Relaxed point defects in La2Hf2O7 (Fd-3m)

Each is one defect in a periodic cell, named by the atoms that it adds and removes. Nearby atoms may have rearranged, and its site needn't be the most stable one. Unless it was free, the lattice is the bulk crystal's, which may come from another functional.

One interstitial Co atom (CoHf16La16O56, charge +1, atomic moments summing to 2 μB), loosely relaxed in r2SCAN:
89
Lattice="0 10.7741 0 -10.7741 0 0 0 0 10.7741" pbc="T T T"
La -10.763 0.012 0.007
La -2.688 8.087 0
O -1.341 4.047 0.852
O -6.726 9.433 0.852
O -6.248 1.334 1.329
O -9.418 1.355 1.35
O -4.015 3.563 1.327
O -9.44 4.526 1.328
O -4.031 6.744 1.349
O -7.21 6.758 1.326
O -1.837 1.359 1.354
O -0.847 6.734 1.355
O -9.415 8.937 1.354
O -4.04 9.927 1.355
O -1.341 9.433 1.824
O -6.728 4.045 1.895
Hf -5.29 2.61 2.605
Hf -8.164 5.484 2.605
La -0.009 2.688 2.688
La -2.675 5.403 2.687
La -5.371 8.101 2.688
Hf -0.008 8.102 2.691
La -8.086 10.763 2.688
Hf -2.672 10.767 2.692
O -4.015 1.332 3.557
O -9.441 6.759 3.556
O -1.341 0.85 4.045
O -6.728 1.9 4.042
O -8.874 4.046 4.042
Co -6.728 4.045 4.04
O -4.583 4.046 4.043
O -1.337 4.052 4.044
O -6.727 6.19 4.042
O -1.34 7.247 4.043
O -9.925 9.433 4.044
O -6.723 9.437 4.043
O -3.527 9.434 4.043
O -9.441 1.332 4.525
O -4.013 6.761 4.526
La -2.668 2.694 5.395
La -0.008 5.406 5.404
La -8.08 8.106 5.393
Hf -2.672 8.102 5.394
La -5.37 10.764 5.403
Hf -0.008 10.766 5.393
Hf -8.165 2.609 5.478
Hf -5.29 5.484 5.478
O -6.727 4.046 6.19
O -1.34 9.434 6.268
O -4.031 1.355 6.732
O -0.848 1.359 6.731
O -9.417 6.744 6.732
O -1.836 6.733 6.729
O -4.04 8.938 6.73
O -9.415 9.925 6.731
O -7.211 1.332 6.756
O -9.44 3.564 6.756
O -4.016 4.526 6.757
O -6.248 6.758 6.757
O -1.34 4.046 7.24
O -6.728 9.433 7.241
La -2.689 0.006 8.085
La -5.375 2.687 8.095
Hf -0.007 2.697 8.099
La -8.086 5.4 8.093
Hf -2.672 5.397 8.098
La -10.768 8.084 8.084
Hf -5.377 8.101 8.098
Hf -8.077 10.766 8.099
O -9.417 1.357 8.928
O -4.039 6.735 8.927
O -6.728 0.847 9.431
O -1.34 1.827 9.43
O -9.927 4.047 9.43
O -3.526 4.047 9.429
O -6.723 4.052 9.432
O -1.341 6.266 9.431
O -6.727 7.248 9.429
O -8.947 9.434 9.43
O -4.509 9.433 9.431
O -1.337 9.436 9.435
O -4.038 1.357 9.925
O -9.416 6.736 9.924
La -8.082 2.692 10.763
Hf -2.672 2.697 10.761
La -5.366 5.407 10.769
Hf -0.007 5.396 10.761
Hf -8.076 8.101 10.761
Hf -5.378 10.767 10.761

One interstitial Co atom (CoHf16La16O56, charge -1), loosely relaxed in r2SCAN:
89
Lattice="0 10.7741 0 -10.7741 0 0 0 0 10.7741" pbc="T T T"
Hf -5.349 0.04 0.02
O -1.321 4.062 0.711
O -6.715 9.448 0.838
O -1.705 1.326 1.311
O -9.415 1.359 1.346
O -6.298 1.357 1.337
O -4.058 3.689 1.31
O -9.439 4.558 1.342
O -0.831 6.721 1.344
O -7.228 6.757 1.345
O -4.031 6.751 1.345
O -9.406 8.933 1.345
O -4.032 9.864 1.337
O -6.772 4.058 1.782
O -1.331 9.387 1.784
Co -3.167 2.227 2.205
La -8.078 0.007 2.685
Hf -5.467 2.723 2.708
La -0.038 2.687 2.675
La -2.7 5.346 2.677
Hf -8.084 5.403 2.681
Hf -10.759 8.077 2.681
La -5.388 8.091 2.691
Hf -2.665 10.697 2.706
O -9.43 6.731 3.541
O -4.057 1.327 3.669
O -1.325 0.743 4.047
O -6.773 1.801 4.043
O -8.892 4.057 4.036
O -4.647 4.062 4.048
O -6.739 6.269 4.035
O -1.33 7.269 4.038
O -9.891 9.421 4.036
O -6.732 9.438 4.038
O -3.585 9.388 4.043
O -1.294 4.09 4.074
O -9.443 1.365 4.534
O -4.022 6.718 4.532
La -2.694 2.69 5.332
La -5.375 0.013 5.374
Hf -8.086 2.702 5.383
La -10.752 5.412 5.388
Hf -5.397 5.408 5.391
La -8.06 8.093 5.386
Hf -2.686 8.075 5.383
Hf -10.753 10.764 5.391
O -6.74 4.054 6.252
O -1.333 9.42 6.251
O -7.23 1.365 6.737
O -4.026 1.358 6.727
O -0.83 1.362 6.703
O -9.431 3.56 6.712
O -4.025 4.557 6.703
O -1.827 6.729 6.712
O -9.411 6.755 6.73
O -6.25 6.759 6.739
O -4.022 8.931 6.738
O -9.401 9.909 6.737
O -6.712 9.449 7.23
O -1.334 4.054 7.257
Hf -8.057 0.014 8.086
La -2.684 0.006 8.065
Hf -10.76 2.7 8.056
La -5.377 2.701 8.063
La -8.067 5.408 8.073
Hf -2.687 5.401 8.056
La -10.758 8.097 8.08
Hf -5.374 8.104 8.086
O -9.405 1.365 8.912
O -4.024 6.755 8.914
O -6.714 0.855 9.428
O -1.328 1.798 9.37
O -6.73 4.048 9.417
O -9.887 4.057 9.399
O -3.589 4.058 9.37
O -1.332 6.272 9.401
O -6.713 7.245 9.43
O -8.918 9.448 9.428
O -4.534 9.447 9.429
O -1.335 9.437 9.422
O -4.032 1.354 9.844
O -9.402 6.758 9.886
Hf -2.663 2.724 10.677
Hf -10.753 5.409 10.744
La -10.763 0.025 10.768
La -8.087 2.697 10.764
La -5.367 5.392 10.765
Hf -8.056 8.106 10.767
La -2.685 8.078 10.759

One interstitial Co atom (CoHf16La16O56, charge -3), loosely relaxed in r2SCAN:
89
Lattice="0 10.7741 0 -10.7741 0 0 0 0 10.7741" pbc="T T T"
La -8.105 2.706 0.001
La -5.369 5.378 -0.001
Hf -8.028 8.133 0.016
La -2.685 8.055 0.001
Hf -5.265 0.122 0.107
O -1.337 4.05 0.627
O -6.695 9.469 0.847
O -1.681 1.297 1.275
O -9.454 1.361 1.34
O -6.458 1.351 1.333
O -4.09 3.707 1.275
O -4.027 6.707 1.34
O -9.399 8.946 1.35
O -4.037 9.704 1.333
O -9.452 4.575 1.358
O -0.813 6.708 1.359
O -7.215 6.763 1.35
O -6.774 4.059 1.762
O -1.329 9.386 1.76
Co -3.176 2.213 2.196
Hf -5.461 2.659 2.639
La -0.182 2.669 2.646
La -2.715 5.207 2.643
Hf -2.729 10.699 2.639
La -8.108 0.022 2.691
Hf -8.079 5.395 2.687
Hf -10.767 8.082 2.686
La -5.363 8.053 2.69
O -9.416 6.746 3.53
O -4.091 1.296 3.69
O -1.337 0.642 4.033
O -6.773 1.781 4.042
O -4.747 4.05 4.034
O -6.738 6.295 4.045
O -9.868 9.423 4.044
O -6.728 9.432 4.025
O -3.606 9.387 4.043
O -8.82 4.09 4.073
O -1.298 7.34 4.072
O -1.207 4.181 4.154
O -9.449 1.374 4.556
O -4.014 6.713 4.557
La -2.722 2.668 5.182
La -5.37 0.018 5.359
Hf -8.079 2.705 5.378
La -10.736 5.427 5.419
Hf -5.393 5.408 5.391
La -8.052 8.112 5.391
Hf -2.682 8.083 5.378
Hf -10.753 10.769 5.391
O -6.737 4.061 6.28
O -1.327 9.425 6.28
O -7.217 1.368 6.746
O -4.027 1.363 6.687
O -0.812 1.377 6.691
O -9.417 3.552 6.724
O -4.01 4.576 6.691
O -1.835 6.744 6.724
O -4.019 8.946 6.746
O -9.373 6.786 6.772
O -6.243 6.771 6.754
O -9.391 9.919 6.753
O -6.706 9.456 7.242
O -1.292 4.095 7.313
La -2.68 0.023 8.034
La -5.366 2.708 8.036
Hf -8.029 0.032 8.113
Hf -10.766 2.705 8.062
La -8.043 5.414 8.1
Hf -2.682 5.396 8.062
La -10.745 8.116 8.097
Hf -5.356 8.133 8.113
O -9.4 1.368 8.924
O -4.019 6.762 8.924
O -1.331 1.785 9.365
O -6.726 4.041 9.416
O -9.867 4.062 9.405
O -3.602 4.058 9.365
O -1.326 6.294 9.405
O -6.706 7.257 9.438
O -1.348 9.433 9.415
O -8.907 9.455 9.437
O -6.696 0.86 9.452
O -4.526 9.466 9.451
O -4.037 1.35 9.689
O -9.391 6.772 9.901
Hf -2.73 2.657 10.681
Hf -10.753 5.408 10.749
La -0.01 0.019 10.772

One interstitial Co atom (CoHf16La16O56, charge -2, atomic moments summing to 0.5 μB), loosely relaxed in r2SCAN:
89
Lattice="0 10.7741 0 -10.7741 0 0 0 0 10.7741" pbc="T T T"
Hf -8.044 8.118 0.004
Hf -5.311 0.077 0.061
O -1.329 4.057 0.668
O -6.705 9.458 0.838
O -1.691 1.306 1.288
O -9.437 1.362 1.34
O -6.387 1.352 1.333
O -4.081 3.697 1.288
O -9.447 4.567 1.349
O -4.026 6.725 1.341
O -0.821 6.715 1.349
O -7.221 6.76 1.347
O -9.402 8.941 1.347
O -4.036 9.775 1.334
O -6.774 4.059 1.774
O -1.328 9.388 1.774
Co -3.162 2.226 2.21
La -8.096 0.017 2.688
Hf -5.466 2.689 2.671
La -0.117 2.675 2.66
La -2.713 5.271 2.661
Hf -8.083 5.398 2.685
Hf -10.764 8.079 2.685
La -5.371 8.065 2.687
Hf -2.698 10.695 2.672
O -9.422 6.739 3.536
O -4.082 1.305 3.681
O -1.331 0.684 4.04
O -6.774 1.793 4.042
O -4.705 4.057 4.039
O -6.74 6.284 4.041
O -9.878 9.422 4.041
O -6.726 9.435 4.025
O -3.595 9.387 4.043
O -8.856 4.072 4.053
O -1.234 4.154 4.133
O -1.315 7.305 4.053
O -9.448 1.369 4.547
O -4.018 6.713 4.548
La -2.71 2.675 5.253
La -5.373 0.015 5.368
Hf -8.084 2.705 5.38
La -10.736 5.426 5.402
Hf -5.398 5.409 5.392
La -8.052 8.109 5.39
Hf -2.682 8.078 5.38
Hf -10.752 10.764 5.392
O -6.739 4.058 6.269
O -1.329 9.422 6.268
O -7.222 1.367 6.742
O -4.027 1.362 6.708
O -0.822 1.37 6.695
O -9.422 3.56 6.72
O -4.018 4.565 6.694
O -1.826 6.74 6.72
O -6.247 6.766 6.747
O -4.02 8.94 6.742
O -9.396 9.914 6.746
O -9.383 6.779 6.76
O -6.71 9.451 7.233
O -1.315 4.072 7.28
La -2.683 0.016 8.049
La -5.371 2.705 8.049
Hf -8.044 0.023 8.099
Hf -10.764 2.706 8.056
La -8.052 5.408 8.091
Hf -2.681 5.397 8.056
La -10.752 8.111 8.091
Hf -5.365 8.117 8.099
O -9.402 1.368 8.918
O -4.02 6.759 8.917
O -6.704 0.851 9.44
O -1.328 1.795 9.368
O -6.725 4.043 9.418
O -9.878 4.06 9.401
O -3.592 4.06 9.368
O -1.328 6.283 9.402
O -6.709 7.25 9.434
O -1.346 9.436 9.419
O -8.912 9.452 9.433
O -4.536 9.457 9.44
O -4.036 1.352 9.762
O -9.396 6.766 9.893
Hf -2.697 2.691 10.678
Hf -10.752 5.41 10.745
La -0.003 0.017 10.769
La -8.096 2.707 10.771
La -5.37 5.385 10.77
La -2.68 8.063 10.773

One interstitial Co atom (CoHf16La16O56, atomic moments summing to 1 μB), loosely relaxed in r2SCAN:
89
Lattice="0 10.7741 0 -10.7741 0 0 0 0 10.7741" pbc="T T T"
O -1.314 4.048 0.739
O -6.721 9.43 0.837
O -6.288 1.343 1.324
O -9.439 1.359 1.336
O -4.027 3.745 1.274
O -9.443 4.553 1.345
O -7.233 6.744 1.329
O -0.831 6.736 1.338
O -4.033 6.771 1.329
O -9.413 8.941 1.334
O -4.038 9.922 1.341
O -1.855 1.379 1.359
O -6.778 4.047 1.786
O -1.332 9.422 1.81
Co -3.184 2.431 2.416
La -10.76 2.722 2.701
Hf -5.558 2.697 2.678
Hf -8.094 5.412 2.678
La -2.656 5.44 2.685
Hf -10.756 8.09 2.68
La -5.389 8.081 2.674
Hf -2.684 10.705 2.718
La -8.105 10.757 2.685
O -9.42 6.742 3.536
O -4.028 1.293 3.73
O -1.315 0.767 4.029
O -6.778 1.806 4.028
O -4.558 4.005 3.987
O -8.903 4.05 4.03
O -6.718 6.241 4.013
O -1.322 7.267 4.034
O -9.887 9.429 4.029
O -6.728 9.434 4.033
O -3.565 9.368 4.021
O -1.303 4.084 4.069
O -9.444 1.366 4.533
O -4.006 6.701 4.523
La -5.365 0.001 5.384
Hf -8.094 2.699 5.393
La -2.656 2.703 5.426
La -10.753 5.408 5.389
Hf -5.37 5.369 5.351
La -8.057 8.088 5.39
Hf -2.682 8.071 5.383
Hf -10.761 10.766 5.382
O -6.718 4.032 6.226
O -1.34 9.425 6.247
O -7.233 1.348 6.725
O -0.832 1.358 6.717
O -9.42 3.558 6.723
O -4.006 4.541 6.683
O -9.401 6.746 6.727
O -6.211 6.729 6.712
O -1.816 6.729 6.71
O -4.026 8.935 6.724
O -9.409 9.906 6.729
O -4.034 1.348 6.757
O -1.322 4.052 7.249
O -6.725 9.424 7.227
Hf -8.066 0 8.071
Hf -10.756 2.7 8.07
La -5.392 2.694 8.065
La -8.058 5.407 8.073
Hf -2.682 5.402 8.051
La -10.75 8.09 8.071
Hf -5.375 8.082 8.063
La -2.689 10.771 8.069
O -9.413 1.353 8.919
O -4.026 6.742 8.915
O -3.565 4.039 9.349
O -6.721 0.852 9.411
O -1.331 1.827 9.403
O -9.885 4.048 9.409
O -6.728 4.051 9.419
O -1.339 6.263 9.405
O -6.725 7.243 9.407
O -8.936 9.447 9.428
O -4.524 9.434 9.417
O -1.333 9.433 9.418
O -4.039 1.359 9.903
O -9.408 6.75 9.884
La -8.102 2.702 10.737
Hf -2.684 2.735 10.685
Hf -10.759 5.402 10.745
La -10.758 0 10.754
Hf -5.372 0.008 10.764
La -5.364 5.4 10.756
Hf -8.065 8.092 10.755
La -2.689 8.085 10.754

One interstitial Co atom (CoHf16La16O56, charge +2, atomic moments summing to 2.9 μB), loosely relaxed in r2SCAN:
89
Lattice="0 10.7741 0 -10.7741 0 0 0 0 10.7741" pbc="T T T"
Hf -2.693 2.712 0.01
Hf -8.063 8.084 0.014
La -2.706 8.073 0.005
La -0.006 10.765 0.001
O -1.335 4.071 0.848
O -6.704 9.443 0.848
O -9.427 1.347 1.324
O -6.259 1.36 1.325
O -9.416 4.511 1.323
O -0.819 6.753 1.337
O -4.024 9.959 1.34
O -1.829 1.366 1.351
O -4.043 3.54 1.357
O -7.241 6.737 1.367
O -9.413 8.948 1.353
O -4.188 6.591 1.513
O -1.347 9.43 1.841
O -6.649 4.127 1.939
La -8.11 0.02 2.708
Hf -2.648 0.025 2.698
Hf -5.363 2.578 2.679
La -10.751 2.663 2.713
Hf -8.201 5.411 2.681
Co -5.37 5.411 2.717
La -2.435 5.443 2.657
Hf -10.756 8.125 2.697
La -5.332 8.346 2.658
O -4.006 1.361 3.577
O -9.42 6.766 3.577
O -1.321 0.862 4.041
O -6.724 1.833 4.04
O -8.947 4.048 4.041
O -4.609 4.113 3.984
O -6.671 6.148 3.992
O -1.337 7.248 4.025
O -3.529 9.447 4.026
O -9.913 9.451 4.042
O -1.313 4.022 4.065
O -6.752 9.465 4.072
O -9.416 1.353 4.537
O -4.053 6.735 4.543
Hf -10.77 0.006 5.4
La -5.4 0.013 5.437
Hf -8.069 2.705 5.386
La -2.648 2.68 5.405
La -10.765 5.366 5.431
La -8.105 8.131 5.41
Hf -2.697 8.082 5.379
Hf -5.366 5.413 5.526
O -1.342 9.434 6.246
O -6.723 4.048 6.262
O -4.014 1.346 6.739
O -7.229 1.351 6.732
O -0.858 1.359 6.731
O -9.42 3.548 6.734
O -4.009 4.512 6.738
O -1.837 6.739 6.726
O -9.43 6.752 6.738
O -6.259 6.764 6.744
O -4.038 8.944 6.729
O -9.416 9.915 6.73
O -1.322 4.053 7.24
O -6.724 9.451 7.239
Hf -8.087 0.002 8.086
La -2.673 0.007 8.092
Hf -10.77 2.689 8.085
La -5.393 2.66 8.073
La -8.108 5.386 8.08
Hf -2.652 5.395 8.073
La -10.768 8.094 8.088
Hf -5.38 8.124 8.077
O -9.414 1.361 8.945
O -4.019 6.756 8.917
O -6.726 0.861 9.411
O -1.34 1.848 9.431
O -9.913 4.049 9.413
O -6.744 4.028 9.402
O -3.532 4.068 9.426
O -1.346 6.258 9.438
O -6.707 7.246 9.431
O -8.931 9.435 9.432
O -4.517 9.428 9.44
O -1.387 9.383 9.475
O -4.036 1.366 9.913
O -9.407 6.738 9.916
La -5.336 5.435 10.542
Hf -5.38 0.025 10.739
La -8.1 2.676 10.717
Hf -10.751 5.395 10.74

One interstitial Co atom (CoHf16La16O56, charge +4, atomic moments summing to 1 μB), loosely relaxed in r2SCAN:
89
Lattice="0 10.7741 0 -10.7741 0 0 0 0 10.7741" pbc="T T T"
La -0.001 10.739 0.019
O -1.251 4.051 0.825
O -6.714 9.463 0.821
O -9.453 1.349 1.319
O -6.289 1.392 1.28
O -9.303 4.513 1.274
O -7.309 6.788 1.305
O -0.671 6.771 1.323
O -9.404 9.011 1.331
O -4.028 9.923 1.303
O -1.899 1.367 1.376
O -4.283 6.477 1.616
O -3.971 3.822 1.818
O -1.335 9.41 1.838
O -6.435 4.269 1.98
Hf -8.14 5.448 2.642
La -2.251 5.522 2.574
La -5.424 8.282 2.596
La -8.125 0.021 2.69
Hf -5.393 2.454 2.702
La -10.753 2.656 2.715
Hf -10.684 8.151 2.695
Hf -2.667 10.732 2.691
Co -5.079 5.186 2.904
O -4.06 1.266 3.577
O -9.303 6.814 3.58
O -6.435 6.108 3.821
O -1.367 0.85 4.047
O -6.774 1.783 4.006
O -8.882 4.08 4.009
O -1.251 7.272 4.044
O -3.553 9.314 3.977
O -9.9 9.497 4.036
O -1.312 4.029 4.067
O -6.763 9.442 4.058
O -4.964 3.92 4.169
O -3.975 6.264 4.262
O -9.459 1.397 4.54
Hf -0.004 0.046 5.379
Hf -8.085 2.717 5.369
La -2.625 2.667 5.426
La -10.753 5.376 5.439
Hf -2.608 8.105 5.387
La -5.396 10.746 5.434
La -8.168 8.23 5.462
Hf -5.394 5.39 5.636
O -1.369 9.426 6.207
O -6.772 4.082 6.302
O -4.03 1.345 6.743
O -7.239 1.375 6.719
O -0.894 1.36 6.736
O -9.46 3.548 6.691
O -1.896 6.719 6.728
O -9.457 6.773 6.745
O -6.293 6.811 6.697
O -4.059 8.866 6.66
O -9.443 9.938 6.718
O -4.059 4.518 6.825
O -1.366 4.051 7.25
O -6.733 9.474 7.241
Hf -0.002 2.716 8.049
Hf -8.103 0.029 8.063
La -2.692 0.029 8.099
La -5.413 2.659 8.1
La -8.125 5.408 8.073
Hf -2.669 5.402 8.137
Hf -5.384 8.146 8.064
La -0.009 8.082 8.123
O -9.443 1.375 8.923
O -4.03 6.79 8.948
O -6.734 0.858 9.391
O -1.372 1.898 9.444
O -6.764 4.037 9.419
O -9.899 4.06 9.368
O -6.716 7.272 9.402
O -8.988 9.464 9.407
O -4.509 9.481 9.386
O -1.339 6.262 9.46
O -1.427 9.394 9.482
O -3.554 4.121 9.556
O -9.406 6.764 9.851
O -4.049 1.425 9.986
La -8.168 2.632 10.635
La -5.423 5.493 10.582
Hf -5.385 0.029 10.719
Hf -10.686 5.4 10.714
Hf -8.08 8.127 10.739
Hf -2.615 2.714 10.771
La -2.731 8.106 10.759

One interstitial Ni atom (Hf16La16NiO56, charge +2, atomic moments summing to 1.9 μB), loosely relaxed in r2SCAN:
89
Lattice="0 10.7741 0 -10.7741 0 0 0 0 10.7741" pbc="T T T"
O -1.346 4.04 0.841
O -6.733 9.427 0.841
O -9.433 1.341 1.341
O -6.251 1.324 1.32
O -4.017 3.553 1.32
O -9.449 4.524 1.319
O -4.042 6.735 1.34
O -7.218 6.755 1.317
O -1.84 1.355 1.351
O -0.854 6.724 1.353
O -9.419 8.932 1.35
O -4.049 9.919 1.351
O -1.346 9.427 1.814
O -6.735 4.04 1.981
Hf -5.267 2.573 2.568
Hf -8.2 5.507 2.569
La -0.037 2.674 2.67
La -2.654 5.407 2.665
La -5.374 8.113 2.677
Hf -0.018 8.101 2.685
La -8.094 10.744 2.672
Hf -2.674 10.753 2.685
O -4.016 1.325 3.548
O -9.45 6.756 3.548
O -1.347 0.845 4.037
O -6.734 1.981 4.037
O -8.786 4.039 4.035
Ni -6.734 4.04 4.035
O -4.683 4.039 4.037
O -1.35 4.04 4.042
O -6.733 6.097 4.035
O -1.347 7.239 4.036
O -9.928 9.427 4.037
O -6.736 9.426 4.044
O -3.534 9.428 4.036
O -9.451 1.324 4.518
O -4.016 6.756 4.518
La -2.66 2.669 5.409
La -0.035 5.412 5.403
La -8.099 8.108 5.408
Hf -2.674 8.102 5.387
La -5.369 10.744 5.399
Hf -0.019 10.753 5.387
Hf -8.201 2.573 5.502
Hf -5.267 5.508 5.502
O -6.736 4.04 6.093
O -1.346 9.427 6.263
O -4.041 1.342 6.732
O -0.855 1.357 6.719
O -4.017 4.525 6.75
O -9.435 6.737 6.73
O -1.84 6.723 6.719
O -4.049 8.932 6.721
O -9.417 9.921 6.72
O -7.219 1.323 6.753
O -9.452 3.553 6.751
O -6.25 6.757 6.752
O -1.346 4.041 7.236
O -6.733 9.428 7.238
La -5.369 2.676 8.107
Hf -0.02 2.689 8.097
La -8.1 5.408 8.097
Hf -2.674 5.391 8.097
Hf -5.382 8.1 8.095
La -0.004 8.09 8.083
Hf -8.085 10.754 8.097
La -2.685 10.768 8.08
O -9.418 1.357 8.926
O -4.05 6.724 8.926
O -6.732 0.846 9.423
O -1.346 1.815 9.424
O -9.928 4.04 9.422
O -6.739 4.04 9.421
O -3.535 4.04 9.423
O -1.346 6.264 9.422
O -6.733 7.238 9.423
O -8.956 9.428 9.424
O -4.511 9.427 9.424
O -1.348 9.426 9.426
O -4.05 1.356 9.912
O -9.418 6.724 9.912
La -8.103 2.67 10.741
Hf -2.673 2.69 10.749
La -5.368 5.405 10.734
Hf -0.019 5.391 10.749
Hf -8.084 8.1 10.75
La -2.689 8.085 10.765
Hf -5.384 10.755 10.752
La -0.003 10.767 10.76

One interstitial Ni atom (Hf16La16NiO56, charge +4), loosely relaxed in r2SCAN:
89
Lattice="0 10.7741 0 -10.7741 0 0 0 0 10.7741" pbc="T T T"
O -1.341 4.047 0.849
O -6.727 9.433 0.849
O -9.436 1.339 1.335
O -6.254 1.334 1.33
O -4.013 3.573 1.329
O -9.44 4.52 1.329
O -7.199 6.76 1.329
O -4.019 6.753 1.329
O -1.842 1.369 1.365
O -0.842 6.724 1.365
O -9.404 8.932 1.365
O -4.05 9.932 1.364
O -1.34 9.434 1.824
O -6.728 4.046 2.16
Hf -5.224 2.544 2.538
Hf -8.23 5.55 2.538
La -0.074 2.641 2.639
La -2.601 5.45 2.644
La -5.323 8.171 2.642
La -8.133 10.7 2.639
Hf -0.017 8.111 2.694
Hf -2.663 10.756 2.694
O -4.014 1.334 3.566
O -9.439 6.76 3.566
O -1.342 0.853 4.044
O -6.728 2.16 4.044
O -8.614 4.047 4.044
Ni -6.729 4.045 4.044
O -4.842 4.045 4.043
O -1.337 4.047 4.044
O -6.728 5.932 4.043
O -1.338 7.246 4.044
O -9.921 9.433 4.044
O -6.73 9.434 4.043
O -3.528 9.436 4.044
O -9.441 1.333 4.515
O -4.013 6.761 4.516
La -2.607 2.65 5.443
La -0.08 5.451 5.448
Hf -2.661 8.113 5.391
La -8.128 8.167 5.448
La -5.325 10.692 5.445
Hf -0.018 10.756 5.392
Hf -8.232 2.543 5.547
Hf -5.222 5.551 5.546
O -6.728 4.046 5.933
O -1.339 9.435 6.268
O -4.018 1.336 6.745
O -0.844 1.369 6.72
O -1.842 6.724 6.72
O -9.437 6.754 6.748
O -4.05 8.932 6.72
O -9.405 9.931 6.72
O -7.202 1.333 6.757
O -9.441 3.573 6.757
O -4.014 4.522 6.756
O -6.251 6.76 6.757
O -1.34 4.047 7.242
O -6.727 9.435 7.243
Hf -0.019 2.698 8.107
Hf -2.661 5.396 8.107
Hf -5.378 8.113 8.107
La -0.008 8.102 8.098
Hf -8.076 10.755 8.107
La -2.67 10.764 8.1
La -5.322 2.642 8.16
La -8.131 5.451 8.161
O -9.406 1.368 8.926
O -4.05 6.724 8.926
O -6.728 0.853 9.43
O -1.34 1.825 9.43
O -9.922 4.047 9.429
O -6.731 4.042 9.427
O -3.529 4.049 9.431
O -1.34 6.267 9.432
O -6.725 7.245 9.431
O -8.949 9.433 9.43
O -4.507 9.434 9.432
O -1.335 9.436 9.432
O -4.05 1.369 9.925
O -9.405 6.724 9.926
La -8.135 2.639 10.697
La -5.327 5.447 10.684
Hf -2.663 2.698 10.751
Hf -0.017 5.396 10.753
Hf -8.076 8.11 10.752
La -2.666 8.109 10.76
Hf -5.378 10.757 10.753
La -0.006 10.768 10.764

One interstitial Ni atom (Hf16La16NiO56), loosely relaxed in r2SCAN:
89
Lattice="0 10.7741 0 -10.7741 0 0 0 0 10.7741" pbc="T T T"
Hf -5.364 0.025 0.006
O -1.321 4.042 0.754
O -6.721 9.443 0.841
O -1.732 1.325 1.311
O -9.413 1.356 1.334
O -6.258 1.361 1.339
O -4.053 3.67 1.31
O -9.436 4.552 1.345
O -0.837 6.719 1.347
O -7.227 6.752 1.342
O -4.034 6.754 1.338
O -9.415 8.936 1.339
O -4.031 9.904 1.342
O -6.769 4.056 1.805
O -1.336 9.386 1.807
Ni -3.144 2.257 2.233
La -8.087 -0.001 2.687
La -10.759 2.718 2.677
Hf -5.494 2.732 2.714
Hf -8.087 5.409 2.684
La -2.687 5.41 2.703
Hf -10.755 8.071 2.683
La -5.398 8.089 2.678
Hf -2.656 10.671 2.711
O -9.427 6.734 3.547
O -4.054 1.328 3.646
O -1.335 0.781 4.037
O -6.772 1.822 4.035
O -8.907 4.051 4.03
O -4.609 4.055 4.036
O -6.734 6.264 4.032
O -1.338 7.256 4.032
O -9.9 9.427 4.029
O -6.728 9.44 4.04
O -3.566 9.388 4.035
O -1.318 4.069 4.051
O -9.437 1.363 4.53
O -4.019 6.719 4.53
La -5.377 0.007 5.389
Hf -8.091 2.704 5.389
La -2.673 2.702 5.382
La -10.757 5.404 5.388
Hf -5.391 5.399 5.383
La -8.07 8.091 5.388
Hf -2.683 8.073 5.39
Hf -10.762 10.771 5.38
O -6.735 4.048 6.245
O -1.339 9.428 6.245
O -7.227 1.359 6.729
O -4.027 1.356 6.736
O -0.838 1.366 6.704
O -9.431 3.567 6.712
O -4.023 4.548 6.705
O -9.414 6.747 6.729
O -1.82 6.733 6.715
O -6.243 6.751 6.733
O -4.027 8.934 6.731
O -9.411 9.917 6.73
O -1.337 4.049 7.239
O -6.717 9.444 7.223
Hf -8.065 0.009 8.076
Hf -10.754 2.703 8.054
La -5.396 2.703 8.057
La -8.063 5.413 8.079
Hf -2.685 5.406 8.053
La -10.755 8.096 8.074
Hf -5.378 8.096 8.08
La -2.685 10.761 8.064
O -9.411 1.36 8.916
O -4.027 6.748 8.917
O -6.72 0.859 9.423
O -1.335 1.821 9.37
O -9.895 4.05 9.406
O -6.724 4.052 9.42
O -3.563 4.051 9.369
O -1.339 6.261 9.41
O -6.72 7.241 9.424
O -8.923 9.443 9.424
O -4.528 9.441 9.425
O -1.334 9.433 9.42
O -4.028 1.359 9.881
O -9.411 6.751 9.894
La -8.081 2.695 10.745
Hf -2.657 2.728 10.651
La -2.685 8.078 10.75
La -10.763 0.004 10.764
Hf -10.761 5.399 10.752
La -5.377 5.397 10.766
Hf -8.065 8.098 10.764
